Relaxed structures from a DFT study of the Σ3 (112)[1-10] symmetric tilt grain boundary in rock-salt MgO

They can include metastable forms and reference structures, such as a clean host or a free molecule. Learned potentials proposed many of the starting structures, and made any amorphous part.

One form of the boundary (37 Mg and 37 O atoms), relaxed in r2SCAN:
74
Lattice="2.9725 0 0 0 7.2811 0 -1.4863 -2.4308 33.398" pbc="T T T"
Mg 1.486 0 0
O 1.486 3.641 0
O 0 1.213 0.866
Mg 0 4.853 0.859
Mg 1.486 2.431 1.715
O 1.486 6.069 1.709
Mg 0 -0.008 2.572
O 0 3.637 2.568
Mg 1.486 4.858 3.444
O 1.486 1.215 3.454
Mg 0 2.437 4.279
O 0 6.069 4.274
Mg 1.486 -0.023 5.129
O 1.486 3.628 5.123
O 0 1.186 6.107
Mg 0 4.813 6.094
Mg 1.486 2.513 6.818
O 1.486 6.085 6.79
Mg 0 -0.229 7.606
O 0 3.497 7.649
O 0 -0.145 9.48
Mg 0 3.411 9.522
O 1.486 2.443 10.338
Mg 1.486 6.152 10.31
Mg 0 1.172 11.034
O 0 4.825 11.022
O 1.486 -0.014 12.006
Mg 1.486 3.616 11.999
Mg 0 6.076 12.849
O 0 2.427 12.853
Mg 1.486 1.216 13.684
O 1.486 4.854 13.674
O 0 -0.005 14.562
Mg 0 3.631 14.556
O 1.486 2.426 15.416
Mg 1.486 6.069 15.414
Mg 0 1.213 16.269
O 0 4.853 16.262
O 1.486 -0.002 17.136
Mg 1.486 3.638 17.129
Mg 0 -1.219 17.984
O 0 2.424 17.982
Mg 1.486 1.22 18.842
O 1.486 4.856 18.836
O 0 -0.003 19.724
Mg 0 3.634 19.714
Mg 1.486 -1.225 20.549
O 1.486 2.424 20.545
Mg 0 1.234 21.399
O 0 4.865 21.392
O 1.486 0.025 22.376
Mg 1.486 3.679 22.364
Mg 0 -1.302 23.088
O 0 2.407 23.06
Mg 1.486 1.44 23.876
O 1.486 4.995 23.918
O 1.486 1.353 25.749
Mg 1.486 5.079 25.792
O 0 -1.235 26.609
Mg 0 2.337 26.58
Mg 1.486 0.037 27.304
O 1.486 3.664 27.291
O 0 1.222 28.275
Mg 0 4.873 28.269
O 1.486 -1.219 29.124
Mg 1.486 2.413 29.119
O 0 3.636 29.944
Mg 0 -0.008 29.954
O 1.486 1.213 30.83
Mg 1.486 4.858 30.826
O 0 -1.219 31.689
Mg 0 2.419 31.683
Mg 1.486 -0.003 32.539
O 1.486 3.637 32.532

One form of the boundary (35 Mg and 35 O atoms), relaxed in r2SCAN:
70
Lattice="2.9725 0 0 0 7.2811 0 -1.4863 -0.0024 31.4488" pbc="T T T"
Mg 2.229 2.429 0.424
O 2.229 6.068 0.412
O 0.743 3.637 1.285
Mg 0.743 7.273 1.288
O 2.229 1.215 2.175
Mg 2.229 4.863 2.16
Mg 0.743 2.434 2.978
O 0.743 6.068 2.971
O 2.229 3.621 3.85
Mg 2.229 7.242 3.861
O 0.743 1.195 4.838
Mg 0.743 4.842 4.822
Mg 2.229 2.475 5.471
O 2.229 6.063 5.467
Mg 0.743 7.075 6.447
O 0.743 3.491 6.488
Mg 2.229 3.434 7.99
O 2.229 7.131 7.951
O 0.743 2.422 8.971
Mg 0.743 6.115 8.966
Mg 2.229 1.201 9.615
O 2.229 4.835 9.601
Mg 0.743 3.6 10.577
O 0.743 7.26 10.588
O 2.229 2.427 11.466
Mg 2.229 6.073 11.46
Mg 0.743 1.222 12.278
O 0.743 4.855 12.265
Mg 2.229 3.63 13.15
O 2.229 7.276 13.153
O 0.743 2.427 14.02
Mg 0.743 6.069 14.012
Mg 2.229 1.213 14.865
O 2.229 4.853 14.856
O 0.743 -0.001 15.724
Mg 0.743 3.639 15.724
O -0.743 2.426 16.593
Mg -0.743 6.066 16.584
Mg 0.743 1.209 17.437
O 0.743 4.852 17.429
O -0.743 0.003 18.296
Mg -0.743 3.649 18.299
O 0.743 2.424 19.184
Mg 0.743 6.057 19.171
Mg -0.743 1.205 19.989
O -0.743 4.852 19.983
O 0.743 0.019 20.86
Mg 0.743 3.679 20.872
O -0.743 2.444 21.848
Mg -0.743 6.078 21.834
Mg 0.743 1.164 22.482
O 0.743 4.857 22.478
O -0.743 0.148 23.498
Mg -0.743 3.844 23.458
Mg 0.743 0.204 25.001
O 0.743 3.788 24.961
O -0.743 1.216 25.982
Mg -0.743 4.804 25.977
Mg 0.743 2.437 26.627
O 0.743 6.084 26.611
Mg -0.743 0.037 27.588
O -0.743 3.658 27.599
O 0.743 1.211 28.478
Mg 0.743 4.845 28.471
Mg -0.743 2.416 29.289
O -0.743 6.064 29.274
Mg 0.743 0.006 30.161
O 0.743 3.642 30.163
O -0.743 1.21 31.037
Mg -0.743 4.85 31.025

One form of the boundary (39 Mg and 39 O atoms), relaxed in r2SCAN:
78
Lattice="2.9725 0 0 0 7.2811 0 -1.4863 -2.4262 34.8821" pbc="T T T"
Mg 1.486 0 0
O 1.486 3.641 0
O 0 1.216 0.85
Mg 0 4.859 0.854
Mg 1.486 2.416 1.717
O 1.486 6.063 1.716
Mg 0 0.009 2.589
O 0 3.642 2.599
O 1.486 1.214 3.402
Mg 1.486 4.861 3.406
Mg 0 2.387 4.29
O 0 6.047 4.279
Mg 1.486 -0.012 5.251
O 1.486 3.622 5.265
O 0 1.209 5.897
Mg 0 4.902 5.9
Mg 1.486 2.221 6.876
O 1.486 5.918 6.916
O 0 2.279 8.379
Mg 0 5.862 8.419
Mg 1.486 1.263 9.396
O 1.486 4.851 9.399
O 0 -0.018 10.03
Mg 0 3.63 10.044
O 1.486 2.408 11.018
Mg 1.486 6.029 11.006
Mg 0 1.221 11.889
O 0 4.855 11.894
O 1.486 0.003 12.695
Mg 1.486 3.651 12.707
O 0 2.423 13.582
Mg 0 6.058 13.579
Mg 1.486 1.217 14.441
O 1.486 4.856 14.448
O 0 0.001 15.287
Mg 0 3.642 15.294
O 1.486 2.427 16.155
Mg 1.486 6.067 16.154
Mg 0 1.214 17.012
O 0 4.855 17.017
O 1.486 0 17.865
Mg 1.486 3.641 17.87
Mg 0 -1.212 18.728
O 0 2.428 18.727
Mg 1.486 1.213 19.588
O 1.486 4.854 19.595
O 0 -0.001 20.435
Mg 0 3.638 20.441
Mg 1.486 -1.203 21.303
O 1.486 2.432 21.3
Mg 0 1.204 22.175
O 0 4.852 22.188
O 1.486 0 22.988
Mg 1.486 3.634 22.993
Mg 0 -1.174 23.876
O 0 2.447 23.864
Mg 1.486 1.225 24.838
O 1.486 4.873 24.853
O 0 0.004 25.483
Mg 0 3.592 25.486
Mg 1.486 -1.007 26.463
O 1.486 2.576 26.503
O 0 -1.063 27.966
Mg 0 2.634 28.006
Mg 1.486 -0.047 28.982
O 1.486 3.646 28.985
O 0 1.233 29.617
Mg 0 4.867 29.631
O 1.486 -1.192 30.603
Mg 1.486 2.468 30.592
Mg 0 -0.006 31.476
O 0 3.641 31.48
O 1.486 1.213 32.283
Mg 1.486 4.846 32.293
O 0 -1.208 33.167
Mg 0 2.439 33.165
Mg 1.486 -0.004 34.028
O 1.486 3.639 34.032

One form of the boundary (72 Mg and 72 O atoms), relaxed in r2SCAN:
144
Lattice="5.945 0 0 0 7.2811 0 0 2.4256 32.1475" pbc="T T T"
O 1.487 0 0
O 4.458 0 0
Mg 1.484 3.641 0
Mg 4.461 3.641 0
O 2.973 4.855 0.848
Mg 0 1.217 0.852
Mg 2.973 1.217 0.86
O 0 4.856 0.857
O 1.481 2.424 1.716
O 4.464 2.424 1.716
Mg 1.492 6.061 1.717
Mg 4.453 6.061 1.717
Mg 0 3.647 2.585
Mg 2.973 3.65 2.577
O 0 7.284 2.586
O 2.973 7.284 2.591
Mg 1.478 1.215 3.418
Mg 4.467 1.215 3.418
O 1.495 4.852 3.413
O 4.451 4.852 3.413
O 0 2.399 4.315
O 2.973 2.44 4.253
Mg 2.973 6.038 4.318
Mg 0 6.061 4.265
Mg 1.46 3.628 5.204
Mg 4.485 3.628 5.204
O 1.505 7.261 5.22
O 4.44 7.261 5.22
Mg 2.973 1.267 5.839
O 0 4.869 5.846
Mg 0 1.236 6.048
O 2.973 4.862 6.011
O 1.604 2.288 6.88
O 4.341 2.288 6.88
Mg 1.344 5.867 6.882
Mg 4.602 5.867 6.882
Mg 2.973 3.739 7.779
O 0 7.332 7.832
Mg 1.486 1.193 8.466
Mg 4.459 1.193 8.466
O 1.486 4.803 8.465
O 4.459 4.803 8.465
O 2.973 7.332 9.099
Mg 0 3.738 9.152
Mg 1.629 5.866 10.048
Mg 4.316 5.866 10.048
O 1.369 2.288 10.052
O 4.576 2.288 10.052
Mg 2.973 1.236 10.884
O 0 4.861 10.92
Mg 0 1.267 11.093
O 2.973 4.868 11.083
Mg 1.513 3.628 11.727
Mg 4.432 3.628 11.727
O 1.467 7.26 11.711
O 4.478 7.26 11.711
O 2.973 2.399 12.618
Mg 0 6.038 12.613
O 0 2.439 12.68
Mg 2.973 6.06 12.665
Mg 1.494 1.214 13.513
Mg 4.451 1.214 13.513
O 1.479 4.851 13.517
O 4.466 4.851 13.517
Mg 2.973 3.647 14.349
O 0 7.284 14.34
O 2.973 7.284 14.342
Mg 0 3.651 14.354
O 1.491 2.423 15.222
O 4.454 2.423 15.222
Mg 1.482 6.06 15.215
Mg 4.463 6.06 15.215
Mg 0 1.213 16.074
Mg 2.973 1.213 16.074
O 0 4.853 16.074
O 2.973 4.853 16.074
Mg 1.482 3.647 16.933
Mg 4.463 3.647 16.933
O 1.491 7.284 16.926
O 4.454 7.284 16.926
O 0 2.422 17.807
O 2.973 2.423 17.806
Mg 0 6.056 17.793
Mg 2.973 6.059 17.799
O 1.479 4.856 18.631
O 4.466 4.856 18.631
Mg 1.494 8.492 18.634
Mg 4.451 8.492 18.634
Mg 2.973 3.647 19.482
Mg 0 3.669 19.534
O 0 7.268 19.468
O 2.973 7.308 19.529
O 1.467 2.446 20.437
O 4.478 2.446 20.437
Mg 1.513 6.079 20.42
Mg 4.432 6.079 20.42
O 2.973 4.839 21.064
Mg 0 8.44 21.055
O 0 4.845 21.228
Mg 2.973 8.471 21.264
Mg 1.629 3.841 22.099
Mg 4.316 3.841 22.099
O 1.369 7.419 22.096
O 4.576 7.419 22.096
O 2.973 2.375 23.049
Mg 0 5.968 22.995
O 1.486 4.904 23.682
O 4.459 4.904 23.682
Mg 1.486 8.514 23.682
Mg 4.459 8.514 23.682
O 0 2.375 24.316
Mg 2.973 5.968 24.368
Mg 1.344 3.84 25.265
Mg 4.602 3.84 25.265
O 1.604 7.419 25.267
O 4.341 7.419 25.267
O 2.973 4.845 26.136
Mg 0 8.47 26.099
O 0 4.838 26.301
Mg 2.973 8.44 26.308
O 1.505 2.446 26.928
O 4.44 2.446 26.928
Mg 1.46 6.079 26.943
Mg 4.485 6.079 26.943
Mg 2.973 3.668 27.829
O 0 7.308 27.832
Mg 0 3.646 27.883
O 2.973 7.267 27.894
O 1.495 4.854 28.735
O 4.451 4.854 28.735
Mg 1.478 8.491 28.729
Mg 4.467 8.491 28.729
O 0 2.423 29.561
O 2.973 2.422 29.557
Mg 0 6.06 29.563
Mg 2.973 6.057 29.571
Mg 1.492 3.646 30.43
Mg 4.453 3.646 30.43
O 1.481 7.283 30.431
O 4.464 7.283 30.431
O 0 4.85 31.29
O 2.973 4.851 31.3
Mg 0 8.49 31.296
Mg 2.973 8.49 31.287

The boundary's supercell (140 Mg and 140 O atoms), relaxed in r2SCAN:
280
Lattice="5.945 7.2811 0 -5.945 7.2811 0 -1.4863 -0.0024 31.4488" pbc="T T T"
Mg -0.743 2.429 0.423
O -3.716 6.068 0.412
O -0.743 6.068 0.412
O 2.229 6.068 0.412
Mg -3.716 9.71 0.423
Mg -0.743 9.71 0.424
Mg 2.229 9.71 0.423
O -0.743 13.349 0.412
O -2.229 3.637 1.285
O 0.743 3.637 1.285
Mg -5.202 7.273 1.287
Mg -2.229 7.273 1.287
Mg 0.743 7.273 1.287
Mg 3.716 7.273 1.287
O -2.229 10.918 1.285
O 0.743 10.918 1.285
O -0.743 1.215 2.175
Mg -3.716 4.863 2.16
Mg -0.743 4.863 2.16
Mg 2.229 4.863 2.16
O -3.716 8.496 2.175
O -0.743 8.496 2.175
O 2.229 8.496 2.175
Mg -0.743 12.144 2.16
Mg 0.743 2.434 2.977
O -2.229 6.068 2.97
O 0.743 6.068 2.97
O 3.716 6.068 2.97
Mg -2.229 9.715 2.977
Mg 0.743 9.715 2.977
Mg 3.716 9.715 2.977
O 0.743 13.349 2.97
O -0.743 3.621 3.85
O 2.229 3.621 3.85
O -0.743 10.902 3.85
O 2.23 10.902 3.85
Mg -3.716 7.242 3.86
Mg -0.743 7.242 3.86
Mg 2.229 7.242 3.86
Mg 5.202 7.242 3.86
O 0.743 1.195 4.838
Mg -2.229 4.842 4.822
Mg 0.743 4.842 4.822
Mg 3.716 4.842 4.822
O -2.229 8.476 4.838
O 0.743 8.476 4.838
O 3.716 8.476 4.838
Mg 0.743 12.123 4.822
Mg -0.743 2.475 5.471
O -3.716 6.063 5.467
O -0.743 6.063 5.466
O 2.229 6.063 5.466
Mg -3.716 9.756 5.471
Mg -0.743 9.756 5.471
Mg 2.229 9.756 5.471
O -0.743 13.344 5.466
Mg -5.202 7.075 6.447
Mg -2.229 7.075 6.447
Mg 0.743 7.075 6.447
Mg 3.716 7.075 6.447
O -2.229 3.491 6.488
O 0.743 3.491 6.488
O -2.229 10.772 6.488
O 0.743 10.772 6.488
Mg -0.743 3.434 7.99
Mg 2.229 3.434 7.99
O -3.716 7.131 7.95
O -0.743 7.131 7.95
O 2.229 7.13 7.95
O 5.202 7.13 7.95
Mg -0.743 10.715 7.99
Mg 2.229 10.715 7.99
O -2.23 2.422 8.97
O 0.743 2.422 8.971
Mg -5.202 6.114 8.966
Mg -2.23 6.115 8.966
Mg 0.743 6.115 8.966
Mg 3.715 6.114 8.966
O -2.23 9.703 8.97
O 0.743 9.703 8.97
Mg -0.743 1.2 9.615
O -3.716 4.835 9.6
O -0.743 4.835 9.6
O 2.229 4.835 9.6
Mg -3.716 8.482 9.615
Mg -0.743 8.482 9.615
Mg 2.229 8.482 9.615
O -0.743 12.116 9.6
Mg -2.229 3.6 10.577
Mg 0.743 3.6 10.577
O -5.202 7.26 10.588
O -2.23 7.26 10.588
O 0.743 7.26 10.588
O 3.716 7.26 10.588
Mg -2.23 10.881 10.577
Mg 0.743 10.881 10.577
O -0.743 2.427 11.465
Mg -3.716 6.073 11.46
Mg -0.743 6.073 11.46
Mg 2.229 6.073 11.46
O -3.716 9.708 11.465
O -0.743 9.708 11.465
O 2.229 9.708 11.465
Mg -0.743 13.354 11.46
O -2.229 4.855 12.265
O 0.743 4.855 12.265
Mg -5.202 8.503 12.278
Mg -2.23 8.503 12.278
Mg 0.743 8.503 12.278
Mg 3.716 8.503 12.278
O -2.23 12.136 12.265
O 0.743 12.136 12.265
Mg -0.743 3.629 13.15
Mg 2.229 3.629 13.15
Mg -0.743 10.911 13.15
Mg 2.229 10.911 13.15
O -3.716 7.276 13.153
O -0.743 7.276 13.153
O 2.229 7.276 13.153
O 5.202 7.276 13.153
O -2.229 2.427 14.02
O 0.743 2.427 14.02
Mg -5.202 6.069 14.012
Mg -2.229 6.069 14.012
Mg 0.743 6.069 14.012
Mg 3.716 6.069 14.012
O -2.229 9.708 14.02
O 0.743 9.708 14.02
Mg -0.743 1.213 14.865
O -3.716 4.853 14.856
O -0.743 4.853 14.856
O 2.229 4.853 14.856
Mg -3.716 8.494 14.865
Mg -0.743 8.494 14.865
Mg 2.229 8.494 14.865
O -0.743 12.134 14.856
Mg -2.229 3.639 15.724
Mg 0.743 3.639 15.724
O -5.202 7.28 15.724
O -2.229 7.28 15.724
O 0.743 7.28 15.724
O 3.716 7.28 15.724
Mg -2.229 10.92 15.724
Mg 0.743 10.92 15.724
O -0.743 2.426 16.593
Mg -3.716 6.066 16.584
Mg -0.743 6.066 16.584
Mg 2.229 6.066 16.584
O -3.716 9.707 16.593
O -0.743 9.707 16.593
O 2.229 9.707 16.593
Mg -0.743 13.347 16.584
O -2.229 4.852 17.429
O 0.743 4.852 17.429
Mg -5.202 8.491 17.437
Mg -2.229 8.491 17.437
Mg 0.743 8.491 17.437
Mg 3.716 8.491 17.437
O -2.229 12.133 17.429
O 0.743 12.133 17.429
Mg -3.716 3.649 18.299
Mg -0.743 3.649 18.299
O -6.688 7.284 18.296
O -3.716 7.284 18.296
O -0.743 7.284 18.296
O 2.229 7.284 18.296
Mg -3.716 10.931 18.299
Mg -0.743 10.931 18.299
O -2.229 2.424 19.184
O 0.743 2.424 19.184
Mg -5.202 6.057 19.171
Mg -2.229 6.057 19.171
Mg 0.743 6.057 19.171
Mg 3.716 6.057 19.171
O -2.229 9.705 19.184
O 0.743 9.705 19.184
Mg -0.743 1.206 19.989
O -3.716 4.852 19.983
O -0.743 4.852 19.983
O 2.23 4.852 19.983
Mg -3.715 8.487 19.989
Mg -0.743 8.487 19.989
Mg 2.229 8.487 19.989
O -0.743 12.133 19.983
Mg -2.229 3.679 20.872
Mg 0.743 3.679 20.872
O -5.202 7.3 20.861
O -2.229 7.3 20.861
O 0.743 7.3 20.861
O 3.716 7.3 20.861
Mg -2.229 10.96 20.872
Mg 0.743 10.96 20.872
O -0.743 2.444 21.848
Mg -3.716 6.078 21.834
Mg -0.743 6.078 21.834
Mg 2.23 6.078 21.834
O -3.715 9.725 21.848
O -0.743 9.725 21.848
O 2.229 9.725 21.848
Mg -0.743 13.36 21.834
O -2.229 4.857 22.478
O 0.743 4.857 22.478
Mg -5.202 8.445 22.483
Mg -2.229 8.445 22.483
Mg 0.743 8.445 22.483
Mg 3.716 8.445 22.483
O -2.229 12.138 22.478
O 0.743 12.138 22.478
Mg -3.716 3.845 23.459
Mg -0.743 3.845 23.459
O -6.688 7.43 23.498
O -3.715 7.429 23.498
O -0.743 7.429 23.498
O 2.23 7.429 23.498
Mg -3.715 11.126 23.459
Mg -0.743 11.126 23.459
O -2.229 3.788 24.961
O 0.743 3.788 24.961
Mg -5.202 7.485 25.002
Mg -2.229 7.485 25.002
Mg 0.743 7.485 25.002
Mg 3.716 7.485 25.002
O -2.229 11.069 24.961
O 0.743 11.069 24.961
O -0.743 1.216 25.982
Mg -3.716 4.804 25.978
Mg -0.743 4.804 25.978
Mg 2.229 4.804 25.978
O -3.716 8.497 25.982
O -0.743 8.497 25.982
O 2.229 8.497 25.982
Mg -0.743 12.085 25.978
Mg -2.229 2.437 26.627
O -5.202 6.084 26.61
O -2.23 6.084 26.61
O 0.743 6.084 26.611
Mg -5.202 9.718 26.627
Mg -2.23 9.718 26.627
Mg 0.743 9.718 26.627
O -2.229 13.365 26.611
O -3.716 3.658 27.599
O -0.743 3.658 27.599
Mg -6.688 7.318 27.588
Mg -3.716 7.318 27.588
Mg -0.743 7.318 27.588
Mg 2.229 7.318 27.588
O -3.716 10.939 27.599
O -0.743 10.939 27.599
O -2.229 1.211 28.478
Mg -5.202 4.845 28.472
Mg -2.229 4.845 28.471
Mg 0.743 4.845 28.471
O -5.202 8.492 28.478
O -2.229 8.492 28.478
O 0.743 8.492 28.478
Mg -2.229 12.126 28.472
Mg -0.743 2.416 29.289
O -3.716 6.064 29.274
O -0.743 6.064 29.274
O 2.229 6.064 29.274
Mg -3.716 9.697 29.289
Mg -0.743 9.697 29.289
Mg 2.229 9.697 29.289
O -0.743 13.345 29.274
O -2.229 3.642 30.163
O 0.743 3.642 30.163
Mg -5.202 7.287 30.161
Mg -2.229 7.287 30.162
Mg 0.743 7.287 30.161
Mg 3.716 7.287 30.161
O -2.229 10.923 30.163
O 0.743 10.923 30.163
O -0.743 1.21 31.037
Mg -3.716 4.85 31.025
Mg -0.743 4.85 31.025
Mg 2.229 4.85 31.025
O -3.716 8.492 31.037
O -0.743 8.492 31.037
O 2.229 8.492 31.037
Mg -0.743 12.131 31.025
